Relaxed point defects in PbSe (Cmcm)

Each is one defect in a periodic cell, named by the atoms that it adds and removes. Nearby atoms may have rearranged, and its site needn't be the most stable one. Unless it was free, the lattice is the bulk crystal's, which may come from another functional.

One interstitial Se atom (Pb24Se25, charge -2), loosely relaxed in HSE06:
49
Lattice="0 -11.9976 0 -6.414 -5.9988 8.8628 -6.414 -5.9988 -8.8628" pbc="T T T"
Pb -6.419 -16.374 -7.714
Se -6.403 -13.583 -7.669
Pb -8.55 -13.572 -5.556
Se -6.435 -10.342 -5.572
Se -8.557 -16.364 -5.515
Pb -4.288 -13.563 -5.502
Pb -6.465 -7.539 -5.547
Se -4.349 -4.409 -5.49
Pb -4.226 -10.343 -3.476
Pb -8.498 -10.524 -3.396
Pb -6.349 -16.511 -3.335
Se -8.533 -19.74 -3.226
Se -6.436 -13.63 -3.208
Se -4.713 -7.406 -3.143
Pb -2.13 -7.556 -1.585
Se -8.546 -16.481 -1.097
Pb -8.566 -13.691 -1.128
Pb -4.337 -13.46 -1.061
Se -6.353 -10.436 -1.138
Se -4.324 -4.26 -1.092
Se -10.609 -10.391 -1.033
Pb -6.489 -7.612 -1.009
Pb -10.463 -19.557 -0.914
Se -2.15 -10.292 -0.95
Pb -8.455 -10.641 0.783
Pb -10.742 -16.56 1.033
Pb -2.162 -4.496 0.972
Pb -6.523 -16.574 1.137
Se -2.181 -13.702 1.147
Pb -4.211 -10.372 1.126
Se -10.704 -13.735 1.192
Se -4.28 -7.594 1.219
Se -6.481 -13.776 1.286
Se -8.49 -8.033 1.385
Se -8.76 -17.228 2.881
Pb -8.654 -12.785 2.996
Pb -4.272 -13.527 3.332
Se -6.396 -10.386 3.443
Pb -6.449 -7.561 3.372
Se -4.287 -4.335 3.352
Se -8.406 -14.857 4.752
Pb -4.359 -10.457 5.534
Pb -6.18 -16.263 5.606
Pb -8.59 -10.373 5.6
Se -8.587 -19.589 5.695
Se -4.273 -7.593 5.673
Se -5.876 -13.371 5.878
Se -6.501 -10.174 7.696
Pb -6.443 -7.396 7.781
